Relaxed structures from a DFT study of these cases:
- a single Rh adatom on bare monoclinic HfO2(-111)
- a 2-atom Rh cluster on bare monoclinic HfO2(-111)
- a 3-atom Rh cluster on bare monoclinic HfO2(-111)
- a 4-atom Rh cluster on bare monoclinic HfO2(-111)
- a 5-atom Rh cluster on bare monoclinic HfO2(-111)
- a 6-atom Rh cluster on bare monoclinic HfO2(-111)

They can include metastable forms and reference structures, such as a clean host or a free molecule. Learned potentials proposed many of the starting structures, and made any amorphous part.

A slab (Hf36O72Rh, net moment 1 μB), relaxed in r2SCAN+rVV10 with the first 36 atoms held:
109
Lattice="11.8704 0 0 -4.9449 11.0328 0 0 0 27.3" pbc="T T F"
O 7.924 3.174 2
O 2.319 6.852 2
O -3.286 10.529 2
O 10.59 0.416 2.448
O 4.985 4.093 2.448
O -0.62 7.771 2.448
O 4.385 0.5 2.553
O -1.22 4.177 2.553
O 5.045 7.855 2.553
O 8.164 0.628 2.949
Hf 9.442 2.306 2.904
O 2.559 4.306 2.949
Hf 3.837 5.984 2.904
O -3.046 7.983 2.949
Hf -1.768 9.662 2.904
O 1.771 1.988 3.136
O 8.036 5.665 3.136
O 2.431 9.343 3.136
Hf 3.79 2.556 3.16
Hf -1.815 6.234 3.16
Hf 4.451 9.911 3.16
Hf 6.25 0.095 3.445
Hf 0.579 0.316 3.425
Hf 0.645 3.772 3.445
Hf 6.844 3.994 3.425
Hf 6.91 7.45 3.445
Hf 1.239 7.671 3.425
O 5.826 2.098 3.943
O 0.221 5.776 3.943
O 6.486 9.454 3.943
O -0.571 2.208 4.154
O 5.695 5.886 4.154
O 0.09 9.564 4.154
O 8.513 3.06 4.492
O 2.908 6.738 4.492
O -2.697 10.416 4.492
O 3.734 2.886 5.132
O -1.875 6.561 5.13
O 4.393 10.235 5.137
O 6.636 0.173 5.501
O 1.026 3.844 5.499
O 7.294 7.537 5.497
O 0.228 0.263 5.729
O 6.493 3.938 5.731
O 0.886 7.621 5.729
Hf 5.482 2.025 6.033
Hf -0.113 5.704 6.042
Hf 6.141 9.377 6.035
O 4.218 0.428 6.218
O -1.381 4.102 6.249
O 4.877 7.782 6.226
Hf -0.292 2.235 6.284
Hf 5.982 5.919 6.275
Hf 0.373 9.592 6.278
O 9.625 1.667 6.546
Hf 8.536 3.529 6.494
Hf 2.926 7.198 6.512
Hf -2.673 10.889 6.491
O 4.044 5.351 6.568
O -1.579 9.039 6.561
Hf 8.37 0.068 6.749
Hf 2.767 3.769 6.74
Hf -2.839 7.435 6.74
O 8.031 5.512 7.043
O 1.76 1.839 7.056
O 2.419 9.184 7.059
O 7.213 1.911 7.284
O 1.621 5.598 7.26
O -3.994 9.282 7.283
O 4.526 2.899 7.637
O -1.092 6.615 7.618
O 5.189 10.264 7.649
O -0.315 2.561 8.322
O 6.006 6.372 8.288
O 0.383 10.024 8.301
O 8.811 3.548 8.62
O -2.41 10.935 8.625
O 3.209 7.236 8.653
O 2.432 3.658 8.819
O -3.182 7.357 8.836
O 3.086 11.019 8.845
Hf 1.429 1.757 9.317
Hf 7.587 1.986 9.335
Hf -3.612 9.365 9.34
Hf 7.657 5.455 9.351
Hf 2.019 5.646 9.4
Hf 2.056 9.105 9.359
O -0.007 5.085 9.5
Hf 4.463 3.213 9.613
Hf -1.165 6.887 9.602
Hf 5.119 10.562 9.625
O 6.489 3.77 9.67
O 0.855 7.433 9.694
O 0.226 0.116 9.757
O 5.684 1.45 9.81
O 6.341 8.82 9.783
Hf -1.272 3.431 9.86
Hf 5.07 7.137 9.871
Hf -0.536 10.806 9.886
O 3.952 5.242 10.194
O -1.754 8.964 10.23
O 9.456 1.598 10.254
O 3.262 1.673 10.337
O -2.354 5.346 10.325
O 3.926 9.036 10.344
O 0.387 2.694 10.803
O 6.604 6.297 10.78
O 0.984 9.952 10.789
Rh 0.701 4.708 11.49

A slab (Hf36O72Rh, net moment 1 μB), relaxed in r2SCAN+rVV10 with the first 36 atoms held:
109
Lattice="11.8704 0 0 -4.9449 11.0328 0 0 0 27.3" pbc="T T F"
O 7.924 3.174 2
O 2.319 6.852 2
O -3.286 10.529 2
O 10.59 0.416 2.448
O 4.985 4.093 2.448
O -0.62 7.771 2.448
O 4.385 0.5 2.553
O -1.22 4.177 2.553
O 5.045 7.855 2.553
O 8.164 0.628 2.949
Hf 9.442 2.306 2.904
O 2.559 4.306 2.949
Hf 3.837 5.984 2.904
O -3.046 7.983 2.949
Hf -1.768 9.662 2.904
O 1.771 1.988 3.136
O 8.036 5.665 3.136
O 2.431 9.343 3.136
Hf 3.79 2.556 3.16
Hf -1.815 6.234 3.16
Hf 4.451 9.911 3.16
Hf 6.25 0.095 3.445
Hf 0.579 0.316 3.425
Hf 0.645 3.772 3.445
Hf 6.844 3.994 3.425
Hf 6.91 7.45 3.445
Hf 1.239 7.671 3.425
O 5.826 2.098 3.943
O 0.221 5.776 3.943
O 6.486 9.454 3.943
O -0.571 2.208 4.154
O 5.695 5.886 4.154
O 0.09 9.564 4.154
O 8.513 3.06 4.492
O 2.908 6.738 4.492
O -2.697 10.416 4.492
O 3.732 2.878 5.136
O -1.871 6.561 5.136
O 4.386 10.229 5.126
O 6.628 0.177 5.494
O 1.029 3.855 5.504
O 7.292 7.516 5.5
O 0.228 0.266 5.726
O 6.496 3.94 5.732
O 0.891 7.613 5.736
Hf 5.48 2.023 6.035
Hf -0.121 5.705 6.042
Hf 6.151 9.381 6.036
O 4.225 0.426 6.24
O -1.385 4.107 6.227
Hf -0.288 2.234 6.274
Hf 5.975 5.91 6.283
O 4.892 7.78 6.265
Hf 0.378 9.59 6.281
O 9.625 1.682 6.542
Hf 8.539 3.529 6.487
O 4.021 5.345 6.54
Hf 2.934 7.207 6.502
Hf -2.673 10.882 6.503
O -1.563 9.027 6.558
Hf 8.366 0.079 6.731
Hf 2.766 3.748 6.749
Hf -2.825 7.44 6.749
O 1.763 1.832 7.051
O 8.024 5.513 7.067
O 2.419 9.19 7.051
O -3.977 9.273 7.239
O 7.21 1.91 7.278
O 1.62 5.594 7.291
O 5.171 10.318 7.6
O 4.532 2.915 7.651
O -1.081 6.57 7.651
O -0.276 2.644 8.295
O 5.953 6.215 8.331
O 0.374 10.002 8.309
O 8.778 3.546 8.601
O 3.222 7.236 8.634
O -2.406 10.923 8.645
O 2.429 3.661 8.846
O -3.171 7.33 8.834
O 3.077 11.018 8.834
Hf 7.59 1.993 9.336
Hf 7.694 5.397 9.307
Hf 2.007 5.666 9.348
Hf 1.407 1.76 9.363
Hf 2.05 9.124 9.374
Hf -3.672 9.388 9.362
O 6.222 8.787 9.478
Hf 4.459 3.211 9.63
Hf 5.085 10.554 9.583
O 0.176 0.094 9.732
Hf -1.12 6.847 9.657
O 0.898 7.438 9.717
O 5.668 1.454 9.769
O 6.496 3.78 9.781
O 0.097 5.11 9.812
Hf -1.197 3.413 9.883
Hf 5.06 7.142 9.864
Hf -0.544 10.811 9.888
O 9.448 1.603 10.227
O 3.269 1.68 10.346
O -2.326 5.236 10.297
O 3.874 5.269 10.254
O -1.709 8.958 10.29
O 3.92 9.023 10.362
O 0.339 2.595 10.792
O 6.712 6.432 10.818
O 1 9.984 10.793
Rh -3.334 7.646 11.131

A slab (Hf36O72Rh, net moment 1 μB), relaxed in r2SCAN+rVV10 with the first 36 atoms held:
109
Lattice="11.8704 0 0 -4.9449 11.0328 0 0 0 27.3" pbc="T T F"
O 7.924 3.174 2
O 2.319 6.852 2
O -3.286 10.529 2
O 10.59 0.416 2.448
O 4.985 4.093 2.448
O -0.62 7.771 2.448
O 4.385 0.5 2.553
O -1.22 4.177 2.553
O 5.045 7.855 2.553
O 8.164 0.628 2.949
Hf 9.442 2.306 2.904
O 2.559 4.306 2.949
Hf 3.837 5.984 2.904
O -3.046 7.983 2.949
Hf -1.768 9.662 2.904
O 1.771 1.988 3.136
O 8.036 5.665 3.136
O 2.431 9.343 3.136
Hf 3.79 2.556 3.16
Hf -1.815 6.234 3.16
Hf 4.451 9.911 3.16
Hf 6.25 0.095 3.445
Hf 0.579 0.316 3.425
Hf 0.645 3.772 3.445
Hf 6.844 3.994 3.425
Hf 6.91 7.45 3.445
Hf 1.239 7.671 3.425
O 5.826 2.098 3.943
O 0.221 5.776 3.943
O 6.486 9.454 3.943
O -0.571 2.208 4.154
O 5.695 5.886 4.154
O 0.09 9.564 4.154
O 8.513 3.06 4.492
O 2.908 6.738 4.492
O -2.697 10.416 4.492
O 3.743 2.907 5.129
O -1.864 6.586 5.135
O 4.4 10.269 5.123
O 6.637 0.184 5.497
O 1.037 3.864 5.495
O 7.302 7.534 5.498
O 0.225 0.267 5.739
O 6.494 3.948 5.732
O 0.884 7.619 5.736
Hf 5.488 2.025 6.03
Hf -0.121 5.706 6.033
Hf 6.143 9.383 6.045
O 4.212 0.433 6.186
O -1.396 4.111 6.158
O 4.87 7.78 6.159
Hf -0.287 2.248 6.276
Hf 5.983 5.929 6.272
Hf 0.376 9.604 6.277
Hf 8.542 3.549 6.494
Hf 2.936 7.224 6.499
Hf -2.675 10.88 6.494
O 9.657 1.677 6.617
O 4.043 5.357 6.592
O -1.56 9.029 6.59
Hf 8.379 0.072 6.742
Hf 2.774 3.771 6.73
Hf -2.84 7.442 6.753
O 1.777 1.842 7.028
O 2.412 9.199 7.04
O 8.027 5.525 7.051
O 7.226 1.933 7.269
O 1.614 5.6 7.282
O -3.981 9.272 7.27
O 4.515 2.884 7.641
O 5.106 10.165 7.629
O -1.093 6.544 7.661
O -0.198 2.853 8.259
O 6.023 6.461 8.275
O 0.412 10.107 8.285
O 8.857 3.591 8.611
O 3.225 7.255 8.614
O -2.349 10.954 8.625
O 8.02 0.022 8.844
O 2.44 3.687 8.831
O -3.171 7.387 8.852
O 0.123 0.171 9.158
Hf 1.489 1.783 9.25
Hf 7.604 2.032 9.316
Hf 7.683 5.498 9.343
Hf 2.009 5.691 9.332
Hf 2.07 9.146 9.339
Hf -3.586 9.399 9.361
Hf 4.482 3.249 9.608
O 6.492 3.824 9.591
Hf -1.132 6.912 9.627
O 0.88 7.468 9.611
Hf 5.082 10.605 9.631
Hf -1.199 3.479 9.839
O 5.711 1.503 9.863
O 0.127 5.13 9.932
Hf 5.081 7.184 9.871
O 6.376 8.883 9.897
Hf -0.515 10.841 9.886
O 9.445 1.661 10.219
O 3.88 5.301 10.216
O -1.68 8.953 10.2
O 3.292 1.721 10.318
O -2.326 5.365 10.319
O 3.916 9.028 10.327
O 0.279 2.416 10.777
O 6.595 6.299 10.772
O 1.003 9.961 10.778
Rh 0.251 0.265 11.258

A slab (Hf36O72Rh, net moment 1 μB), relaxed in r2SCAN+rVV10 with the first 36 atoms held:
109
Lattice="11.8704 0 0 -4.9449 11.0328 0 0 0 27.3" pbc="T T F"
O 7.924 3.174 2
O 2.319 6.852 2
O -3.286 10.529 2
O 10.59 0.416 2.448
O 4.985 4.093 2.448
O -0.62 7.771 2.448
O 4.385 0.5 2.553
O -1.22 4.177 2.553
O 5.045 7.855 2.553
O 8.164 0.628 2.949
Hf 9.442 2.306 2.904
O 2.559 4.306 2.949
Hf 3.837 5.984 2.904
O -3.046 7.983 2.949
Hf -1.768 9.662 2.904
O 1.771 1.988 3.136
O 8.036 5.665 3.136
O 2.431 9.343 3.136
Hf 3.79 2.556 3.16
Hf -1.815 6.234 3.16
Hf 4.451 9.911 3.16
Hf 6.25 0.095 3.445
Hf 0.579 0.316 3.425
Hf 0.645 3.772 3.445
Hf 6.844 3.994 3.425
Hf 6.91 7.45 3.445
Hf 1.239 7.671 3.425
O 5.826 2.098 3.943
O 0.221 5.776 3.943
O 6.486 9.454 3.943
O -0.571 2.208 4.154
O 5.695 5.886 4.154
O 0.09 9.564 4.154
O 8.513 3.06 4.492
O 2.908 6.738 4.492
O -2.697 10.416 4.492
O 3.722 2.895 5.138
O -1.872 6.565 5.131
O 4.405 10.259 5.127
O 6.636 0.179 5.495
O 1.042 3.85 5.505
O 7.295 7.529 5.497
O 0.245 0.28 5.746
O 6.499 3.949 5.724
O 0.875 7.611 5.74
Hf 5.481 2.032 6.021
Hf -0.103 5.692 6.045
Hf 6.145 9.374 6.028
O 4.216 0.429 6.205
O -1.391 4.106 6.185
O 4.875 7.791 6.207
Hf -0.278 2.252 6.28
Hf 5.966 5.923 6.29
Hf 0.371 9.589 6.27
Hf 8.539 3.541 6.487
O 4.028 5.354 6.534
Hf 2.916 7.2 6.498
Hf -2.666 10.899 6.505
O 9.655 1.677 6.598
O -1.576 9.018 6.571
Hf 8.371 0.081 6.727
Hf -2.842 7.424 6.732
Hf 2.78 3.783 6.795
O 2.424 9.193 7.03
O 1.775 1.859 7.113
O 8.009 5.511 7.067
O 7.229 1.93 7.27
O 1.609 5.586 7.301
O -4.001 9.264 7.275
O 4.554 2.921 7.613
O -1.128 6.527 7.646
O 5.184 10.243 7.636
O -0.239 2.786 8.291
O 5.953 6.336 8.316
O 0.386 10.036 8.275
O 8.803 3.578 8.615
O 3.256 7.221 8.581
O -2.386 10.877 8.603
O -3.217 7.346 8.839
O 3.096 11.031 8.811
O 2.548 3.763 8.962
Hf 7.652 1.985 9.328
Hf 7.648 5.436 9.329
Hf 2.063 9.142 9.327
Hf -3.622 9.351 9.318
Hf 1.407 1.795 9.365
Hf 1.973 5.755 9.48
O 0.824 7.498 9.505
O 0.226 0.134 9.61
Hf 4.517 2.991 9.629
Hf -1.179 6.901 9.606
Hf 5.128 10.611 9.595
O 5.729 1.342 9.736
Hf -1.188 3.499 9.88
O 6.591 3.691 9.917
O 0.058 5.191 9.923
Hf 4.971 7.257 9.886
O 6.344 8.85 9.868
Hf -0.558 10.733 9.874
O 9.504 1.602 10.208
O -1.762 8.926 10.232
O 3.253 1.544 10.347
O -2.384 5.362 10.318
O 3.917 9.109 10.3
O 0.324 2.618 10.781
O 6.537 6.271 10.798
O 0.981 9.898 10.777
O 3.324 6.181 10.917
Rh 4.896 4.893 11.187

A slab (Hf36O72Rh, net moment 1 μB), relaxed in PBEsol with the first 36 atoms held:
109
Lattice="11.8704 0 0 -4.9449 11.0328 0 0 0 27.3" pbc="T T F"
O 7.924 3.174 2
O 2.319 6.852 2
O -3.286 10.529 2
O 10.59 0.416 2.448
O 4.985 4.093 2.448
O -0.62 7.771 2.448
O 4.385 0.5 2.553
O -1.22 4.177 2.553
O 5.045 7.855 2.553
O 8.164 0.628 2.949
Hf 9.442 2.306 2.904
O 2.559 4.306 2.949
Hf 3.837 5.984 2.904
O -3.046 7.983 2.949
Hf -1.768 9.662 2.904
O 1.771 1.988 3.136
O 8.036 5.665 3.136
O 2.431 9.343 3.136
Hf 3.79 2.556 3.16
Hf -1.815 6.234 3.16
Hf 4.451 9.911 3.16
Hf 6.25 0.095 3.445
Hf 0.579 0.316 3.425
Hf 0.645 3.772 3.445
Hf 6.844 3.994 3.425
Hf 6.91 7.45 3.445
Hf 1.239 7.671 3.425
O 5.826 2.098 3.943
O 0.221 5.776 3.943
O 6.486 9.454 3.943
O -0.571 2.208 4.154
O 5.695 5.886 4.154
O 0.09 9.564 4.154
O 8.513 3.06 4.492
O 2.908 6.738 4.492
O -2.697 10.416 4.492
O 3.742 2.904 5.128
O -1.867 6.581 5.134
O 4.398 10.264 5.123
O 6.634 0.183 5.495
O 1.034 3.864 5.493
O 7.299 7.534 5.496
O 0.226 0.264 5.734
O 6.496 3.946 5.729
O 0.886 7.617 5.732
Hf 5.485 2.018 6.024
Hf -0.124 5.701 6.027
Hf 6.14 9.377 6.039
O 4.208 0.43 6.184
O -1.399 4.108 6.16
O 4.866 7.777 6.158
Hf -0.286 2.247 6.271
Hf 5.985 5.929 6.269
Hf 0.377 9.604 6.273
Hf 8.536 3.546 6.493
Hf 2.93 7.221 6.498
Hf -2.681 10.876 6.493
O 9.657 1.676 6.614
O 4.045 5.355 6.59
O -1.559 9.027 6.587
Hf 8.379 0.073 6.744
Hf 2.774 3.773 6.731
Hf -2.84 7.443 6.757
O 1.773 1.84 7.025
O 2.407 9.196 7.04
O 8.022 5.523 7.051
O 7.226 1.929 7.265
O 1.615 5.595 7.279
O -3.981 9.267 7.268
O 4.512 2.88 7.635
O 5.105 10.168 7.623
O -1.094 6.544 7.654
O -0.199 2.851 8.256
O 6.024 6.468 8.27
O 0.412 10.113 8.28
O 8.855 3.589 8.611
O 3.22 7.252 8.613
O -2.35 10.951 8.62
O 8.016 0.017 8.841
O 2.438 3.682 8.828
O -3.171 7.383 8.852
O 0.121 0.161 9.14
Hf 1.494 1.775 9.24
Hf 7.603 2.029 9.31
Hf 7.683 5.492 9.336
Hf 2.01 5.687 9.327
Hf 2.068 9.137 9.333
Hf -3.582 9.397 9.361
Hf 4.482 3.245 9.599
O 6.49 3.819 9.58
Hf -1.133 6.905 9.619
O 0.878 7.459 9.611
Hf 5.077 10.601 9.625
Hf -1.201 3.471 9.831
O 5.714 1.504 9.877
O 0.128 5.122 9.938
Hf 5.082 7.179 9.864
O 6.376 8.881 9.907
Hf -0.513 10.836 9.88
O 9.441 1.657 10.21
O 3.879 5.294 10.206
O -1.676 8.948 10.19
O 3.296 1.716 10.304
O -2.325 5.359 10.308
O 3.916 9.023 10.315
O 0.27 2.395 10.776
O 6.59 6.286 10.765
O 1 9.949 10.771
Rh 0.251 0.279 11.198

A slab (Hf36O72Rh, net moment 1 μB), relaxed in rev-vdW-DF2 with the first 36 atoms held:
109
Lattice="11.8704 0 0 -4.9449 11.0328 0 0 0 27.3" pbc="T T F"
O 7.924 3.174 2
O 2.319 6.852 2
O -3.286 10.529 2
O 10.59 0.416 2.448
O 4.985 4.093 2.448
O -0.62 7.771 2.448
O 4.385 0.5 2.553
O -1.22 4.177 2.553
O 5.045 7.855 2.553
O 8.164 0.628 2.949
Hf 9.442 2.306 2.904
O 2.559 4.306 2.949
Hf 3.837 5.984 2.904
O -3.046 7.983 2.949
Hf -1.768 9.662 2.904
O 1.771 1.988 3.136
O 8.036 5.665 3.136
O 2.431 9.343 3.136
Hf 3.79 2.556 3.16
Hf -1.815 6.234 3.16
Hf 4.451 9.911 3.16
Hf 6.25 0.095 3.445
Hf 0.579 0.316 3.425
Hf 0.645 3.772 3.445
Hf 6.844 3.994 3.425
Hf 6.91 7.45 3.445
Hf 1.239 7.671 3.425
O 5.826 2.098 3.943
O 0.221 5.776 3.943
O 6.486 9.454 3.943
O -0.571 2.208 4.154
O 5.695 5.886 4.154
O 0.09 9.564 4.154
O 8.513 3.06 4.492
O 2.908 6.738 4.492
O -2.697 10.416 4.492
O 3.738 2.906 5.143
O -1.869 6.585 5.149
O 4.395 10.267 5.138
O 6.64 0.186 5.51
O 1.039 3.866 5.508
O 7.304 7.536 5.511
O 6.492 3.944 5.75
O 0.224 0.263 5.756
O 0.883 7.616 5.753
Hf 5.486 2.023 6.045
Hf -0.123 5.705 6.048
Hf 6.14 9.381 6.061
O 4.207 0.43 6.204
O -1.401 4.107 6.178
O 4.865 7.776 6.177
Hf -0.285 2.249 6.296
Hf 5.984 5.93 6.294
Hf 0.378 9.606 6.299
Hf 8.535 3.541 6.514
Hf 2.928 7.216 6.52
Hf -2.682 10.872 6.514
O 9.656 1.672 6.637
O 4.043 5.35 6.614
O -1.56 9.023 6.61
Hf 8.379 0.064 6.773
Hf 2.772 3.763 6.76
Hf -2.842 7.434 6.784
O 1.771 1.837 7.057
O 8.021 5.52 7.079
O 2.407 9.194 7.069
O 7.22 1.925 7.303
O 1.608 5.59 7.319
O -3.988 9.264 7.307
O 4.515 2.871 7.68
O -1.093 6.531 7.699
O 5.107 10.154 7.669
O -0.207 2.843 8.3
O 6.015 6.458 8.316
O 0.405 10.104 8.326
O 8.857 3.589 8.646
O 3.225 7.25 8.649
O -2.347 10.949 8.659
O 8.015 0.012 8.887
O 2.437 3.678 8.875
O -3.171 7.377 8.896
O 0.115 0.162 9.203
Hf 1.488 1.772 9.296
Hf 7.598 2.026 9.361
Hf 7.679 5.491 9.393
Hf 2.007 5.683 9.38
Hf 2.065 9.137 9.39
Hf -3.586 9.391 9.411
O 6.485 3.819 9.637
Hf 4.476 3.239 9.66
Hf -1.137 6.899 9.68
O 0.874 7.459 9.662
Hf 5.073 10.597 9.688
O 5.708 1.494 9.931
Hf -1.207 3.465 9.894
Hf 5.074 7.172 9.929
Hf -0.522 10.829 9.945
O 0.127 5.115 9.998
O 6.374 8.874 9.959
O 9.431 1.658 10.284
O 3.871 5.294 10.282
O -1.685 8.944 10.266
O 3.285 1.709 10.382
O -2.333 5.349 10.384
O 3.909 9.014 10.393
O 0.273 2.392 10.843
O 6.594 6.286 10.836
O 1.003 9.948 10.842
Rh 0.256 0.253 11.304

A slab (Hf36O72Rh2), relaxed in r2SCAN+rVV10 with the first 36 atoms held:
110
Lattice="11.8704 0 0 -4.9449 11.0328 0 0 0 27.3" pbc="T T F"
O 7.924 3.174 2
O 2.319 6.852 2
O -3.286 10.529 2
O 10.59 0.416 2.448
O 4.985 4.093 2.448
O -0.62 7.771 2.448
O 4.385 0.5 2.553
O -1.22 4.177 2.553
O 5.045 7.855 2.553
O 8.164 0.628 2.949
Hf 9.442 2.306 2.904
O 2.559 4.306 2.949
Hf 3.837 5.984 2.904
O -3.046 7.983 2.949
Hf -1.768 9.662 2.904
O 1.771 1.988 3.136
O 8.036 5.665 3.136
O 2.431 9.343 3.136
Hf 3.79 2.556 3.16
Hf -1.815 6.234 3.16
Hf 4.451 9.911 3.16
Hf 6.25 0.095 3.445
Hf 0.579 0.316 3.425
Hf 0.645 3.772 3.445
Hf 6.844 3.994 3.425
Hf 6.91 7.45 3.445
Hf 1.239 7.671 3.425
O 5.826 2.098 3.943
O 0.221 5.776 3.943
O 6.486 9.454 3.943
O -0.571 2.208 4.154
O 5.695 5.886 4.154
O 0.09 9.564 4.154
O 8.513 3.06 4.492
O 2.908 6.738 4.492
O -2.697 10.416 4.492
O 3.732 2.9 5.124
O -1.865 6.567 5.132
O 4.399 10.26 5.131
O 6.633 0.165 5.501
O 1.033 3.862 5.496
O 7.301 7.533 5.495
O 0.228 0.261 5.735
O 6.49 3.951 5.732
O 0.893 7.623 5.731
Hf -0.114 5.697 6.032
Hf 6.143 9.38 6.031
Hf 5.488 2.031 6.053
O 4.222 0.421 6.226
O -1.388 4.111 6.199
O 4.869 7.789 6.166
Hf -0.278 2.246 6.274
Hf 5.976 5.922 6.275
Hf 0.374 9.594 6.282
Hf 8.536 3.522 6.496
Hf 2.935 7.229 6.492
O -1.582 9.023 6.545
Hf -2.673 10.891 6.493
O 9.664 1.672 6.592
O 4.043 5.366 6.603
Hf 8.372 0.094 6.743
Hf 2.777 3.755 6.746
Hf -2.832 7.438 6.729
O 1.759 1.836 7.045
O 8.037 5.51 7.042
O 2.42 9.205 7.066
O 7.248 1.928 7.236
O 1.621 5.612 7.28
O -4 9.26 7.283
O 4.461 2.875 7.613
O -1.069 6.582 7.649
O 5.18 10.218 7.652
O -0.24 2.751 8.28
O 6.053 6.495 8.27
O 0.34 9.927 8.321
O 8.864 3.609 8.646
O 3.229 7.277 8.618
O -2.401 10.895 8.603
O 8.043 0.005 8.83
O -3.161 7.35 8.835
O 2.416 3.688 8.858
Hf 1.392 1.776 9.336
O 6.388 3.825 9.259
Hf 7.761 5.458 9.276
Hf 2.005 5.709 9.328
Hf -3.625 9.339 9.331
Hf 7.676 2.012 9.384
Hf 2.084 9.162 9.352
O 5.618 1.407 9.477
O 0.219 0.092 9.614
Hf 4.396 3.203 9.643
Hf -1.109 6.912 9.619
Hf 5.131 10.574 9.618
O 0.911 7.499 9.747
O 0.103 5.169 9.821
Hf -1.167 3.481 9.878
Hf 5.064 7.127 9.853
O 6.381 8.786 9.931
Hf -0.627 10.78 9.86
O 9.61 1.567 10.141
O 3.835 5.334 10.225
O 3.234 1.62 10.319
O -2.3 5.406 10.338
O -1.756 8.962 10.257
O 3.932 9.031 10.332
O 0.352 2.607 10.777
O 6.545 6.082 10.785
O 1.031 10.108 10.817
Rh 6.488 3.862 11.242
Rh 6.232 1.291 11.36

A slab (Hf36O72Rh2), relaxed in PBEsol with the first 36 atoms held:
110
Lattice="11.8704 0 0 -4.9449 11.0328 0 0 0 27.3" pbc="T T F"
O 7.924 3.174 2
O 2.319 6.852 2
O -3.286 10.529 2
O 10.59 0.416 2.448
O 4.985 4.093 2.448
O -0.62 7.771 2.448
O 4.385 0.5 2.553
O -1.22 4.177 2.553
O 5.045 7.855 2.553
O 8.164 0.628 2.949
Hf 9.442 2.306 2.904
O 2.559 4.306 2.949
Hf 3.837 5.984 2.904
O -3.046 7.983 2.949
Hf -1.768 9.662 2.904
O 1.771 1.988 3.136
O 8.036 5.665 3.136
O 2.431 9.343 3.136
Hf 3.79 2.556 3.16
Hf -1.815 6.234 3.16
Hf 4.451 9.911 3.16
Hf 6.25 0.095 3.445
Hf 0.579 0.316 3.425
Hf 0.645 3.772 3.445
Hf 6.844 3.994 3.425
Hf 6.91 7.45 3.445
Hf 1.239 7.671 3.425
O 5.826 2.098 3.943
O 0.221 5.776 3.943
O 6.486 9.454 3.943
O -0.571 2.208 4.154
O 5.695 5.886 4.154
O 0.09 9.564 4.154
O 8.513 3.06 4.492
O 2.908 6.738 4.492
O -2.697 10.416 4.492
O 3.73 2.897 5.123
O -1.867 6.565 5.133
O 4.397 10.254 5.131
O 6.63 0.164 5.5
O 1.031 3.864 5.494
O 7.299 7.534 5.494
O 0.229 0.259 5.731
O 6.491 3.95 5.727
O 0.894 7.623 5.727
Hf 5.484 2.026 6.045
Hf -0.118 5.692 6.026
Hf 6.14 9.374 6.025
O 4.218 0.418 6.225
O -1.39 4.108 6.197
O 4.867 7.786 6.17
Hf -0.276 2.247 6.27
Hf 5.978 5.923 6.273
Hf 0.376 9.595 6.282
Hf 8.531 3.519 6.493
Hf 2.929 7.226 6.492
O -1.582 9.023 6.546
Hf -2.679 10.887 6.493
O 9.664 1.672 6.587
O 4.042 5.368 6.601
Hf 8.373 0.095 6.744
Hf 2.777 3.757 6.748
Hf -2.832 7.438 6.733
O 1.753 1.835 7.044
O 8.032 5.509 7.041
O 2.414 9.204 7.07
O 7.25 1.925 7.229
O 1.62 5.611 7.278
O -4 9.255 7.282
O 4.458 2.876 7.605
O -1.071 6.58 7.645
O 5.18 10.219 7.645
O -0.241 2.755 8.276
O 6.053 6.492 8.271
O 0.337 9.929 8.322
O 8.862 3.609 8.642
O 3.224 7.276 8.62
O -2.412 10.895 8.604
O 8.044 0.002 8.826
O -3.164 7.344 8.836
O 2.411 3.686 8.855
O 6.382 3.815 9.239
Hf 1.385 1.768 9.328
Hf 7.76 5.448 9.273
Hf 2.003 5.71 9.325
Hf -3.626 9.336 9.328
Hf 7.678 2.011 9.375
Hf 2.08 9.162 9.35
O 5.614 1.407 9.451
O 0.215 0.083 9.622
Hf 4.387 3.197 9.635
Hf -1.113 6.908 9.613
Hf 5.128 10.567 9.611
O 0.103 5.17 9.829
Hf 5.061 7.119 9.85
O 0.907 7.501 9.752
Hf -1.168 3.478 9.873
O 6.381 8.778 9.939
Hf -0.631 10.779 9.861
O 9.607 1.562 10.135
O 3.829 5.331 10.217
O -1.756 8.959 10.249
O 3.23 1.616 10.308
O -2.299 5.4 10.33
O 3.932 9.028 10.324
O 0.344 2.596 10.772
O 6.53 6.05 10.787
O 1.036 10.127 10.82
Rh 6.476 3.857 11.206
Rh 6.197 1.297 11.326
